Relaxed structures from a DFT study of the aqueous oxidation of the Si-Si bond of SiH3-SiH3 (a cluster model of silicon) by H2O2 with NH3; 3 further explicit waters, its parts already together, multistep oxidation

They can include metastable forms and fragments. Learned potentials proposed many of the starting structures.

The reactants' complex (17 H, 1 N, 5 O and 2 Si atoms, singlet), relaxed in B3LYP-D4 in a continuum of water:
25
pbc="F F F"
Si -2.619 1.318 -0.273
Si -2.097 -0.803 0.589
O 1.36 1.231 -0.643
O 2.672 0.781 -0.246
N 0.479 2.212 1.661
O 0.214 -0.64 -2.277
O 0.882 -2.968 -1.041
O 2.166 -1.587 0.93
H -2.647 2.323 0.823
H -1.629 1.755 -1.289
H -3.964 1.286 -0.908
H -2.221 -1.844 -0.462
H -3.046 -1.133 1.686
H -0.718 -0.834 1.139
H 0.604 0.051 -1.686
H 2.486 -0.105 0.181
H 1.263 2.639 2.16
H -0.242 2.932 1.58
H 0.973 1.619 0.234
H 0.63 -0.496 -3.14
H 0.103 1.484 2.273
H 1.506 -3.464 -1.592
H 0.639 -2.168 -1.576
H 1.703 -2.145 0.253
H 1.504 -1.444 1.624

The products' complex (17 H, 1 N, 5 O and 2 Si atoms, singlet), relaxed in B3LYP-D4 in a continuum of water:
25
pbc="F F F"
Si 0.703 2.691 0.038
Si 2.671 -1.396 0.19
O 1.17 -0.878 -0.123
O 0.644 1.438 -1.031
N -0.743 -0.711 1.751
O -2.922 0.528 0.425
O -0.571 -2.124 -1.69
O -1.731 0.382 -2.029
H 2.104 3.046 0.388
H 0.053 3.858 -0.605
H -0.016 2.359 1.297
H 2.844 -1.777 1.625
H 3.038 -2.597 -0.618
H 3.697 -0.35 -0.103
H -0.422 -0.161 2.554
H 0.901 0.504 -0.678
H 0.046 -0.8 1.033
H 0.118 -1.718 -1.085
H -1.022 -1.64 2.081
H -3.012 1.465 0.654
H -1.566 -0.235 1.313
H -1.431 -0.558 -1.988
H -1.078 -2.726 -1.125
H -2.555 0.522 -0.498
H -0.92 0.878 -1.775

An intermediate (17 H, 1 N, 5 O and 2 Si atoms, singlet), relaxed in B3LYP-D4 in a continuum of water:
25
pbc="F F F"
Si -0.246 -1.897 1.98
Si -2.368 -1.117 1.302
O 1.905 -0.709 0.411
O 0.455 -0.648 0.538
N -0.299 -0.261 -2.041
O -0.041 1.963 0.991
O 0.231 2.506 -1.655
O 2.754 1.195 -1.529
H 0.581 -1.11 2.941
H -0.883 -2.834 3.038
H 0.468 -2.975 1.228
H -3.203 -2.286 0.897
H -3.054 -0.499 2.474
H -2.442 -0.131 0.187
H 2.058 -1.615 0.085
H -0.038 -0.512 -1.04
H -1.249 -0.58 -2.253
H 0.357 -0.695 -2.698
H -0.242 0.774 -2.125
H 0.174 0.996 0.884
H 0.67 2.322 1.543
H -0.106 3.364 -1.954
H 0.086 2.468 -0.674
H 1.961 1.753 -1.66
H 2.468 0.529 -0.87

An intermediate (17 H, 1 N, 5 O and 2 Si atoms, singlet), relaxed in B3LYP-D4 in a continuum of water:
25
pbc="F F F"
Si -0.339 -0.286 2.666
Si 0.234 1.798 1.707
O -0.171 0.932 -0.023
O -0.057 1.85 -1.151
N -2.286 -0.553 -0.85
O -0.663 -2.759 -1.612
O 2.448 1.088 -2.078
O 1.39 -1.125 -0.772
H 0.837 -0.825 3.411
H -1.408 -0.066 3.685
H -0.819 -1.386 1.779
H -0.821 2.808 1.392
H 0.536 2.356 3.133
H 1.603 2.074 1.174
H -1.829 -1.427 -1.196
H 0.858 1.674 -1.486
H -1.523 0.082 -0.469
H -2.957 -0.782 -0.11
H -2.781 -0.091 -1.619
H -0.574 -2.928 -2.562
H 0.151 -2.256 -1.361
H 3.176 1.485 -1.575
H 2.303 0.208 -1.662
H 0.812 -0.395 -0.407
H 1.879 -1.476 -0.013
